Relaxed structures from a DFT study of the aqueous cleavage of the Si-Ge bond of SiH2(GeH3)-GeH3 (a cluster model of SiGe) by two HF; 3 further explicit waters, its parts already together

They can include metastable forms and fragments. Learned potentials proposed many of the starting structures.

The reactants' complex (2 F, 2 Ge, 16 H, 3 O and 1 Si atoms, singlet), relaxed in B3LYP-D4 in a continuum of water:
24
pbc="F F F"
Ge 1.73 -0.161 2.231
Si 1.111 -1.442 0.311
Ge 2.28 -0.656 -1.623
F -1.507 1.638 1.789
F -3.065 -0.599 -1.239
O -0.157 2.161 -0.542
O -1.307 0.584 -2.346
O -2.764 -0.392 1.412
H 3.166 -0.522 2.669
H 0.785 -0.423 3.423
H 1.699 1.346 1.908
H -0.352 -1.34 0.085
H 1.435 -2.877 0.541
H 1.503 -0.986 -2.917
H 3.679 -1.299 -1.723
H 2.464 0.875 -1.561
H -2.029 0.773 1.638
H -0.829 1.16 -1.678
H 0.787 1.973 -0.42
H -0.571 1.984 0.329
H -2.288 -0.097 -1.725
H -0.642 -0.033 -2.694
H -2.244 -1.16 1.697
H -2.884 -0.507 0.437

The products' complex (2 F, 2 Ge, 16 H, 3 O and 1 Si atoms, singlet), relaxed in B3LYP-D4 in a continuum of water:
24
pbc="F F F"
Ge 0.783 -2.379 -0.993
Si 1.001 -0.145 -1.806
Ge -3.017 -0.083 -0.484
F 1.804 2.772 0.943
F 0.251 -0.152 -3.287
O -0.461 2.294 1.635
O 2.15 0.056 0.565
O -0.029 -0.277 2.227
H -0.195 -2.452 0.194
H 0.25 -3.305 -2.108
H 2.148 -2.925 -0.527
H 0.254 0.889 -1.066
H 2.38 0.268 -2.146
H -2.566 1.387 -0.477
H -4.52 -0.153 -0.813
H -2.223 -0.859 -1.547
H 0.829 2.606 1.218
H 3.036 -0.328 0.65
H -1.072 2.334 0.881
H -0.412 1.326 1.884
H 2.257 1.021 0.7
H 0.786 -0.326 1.676
H -2.768 -0.707 0.9
H -0.664 -0.859 1.781
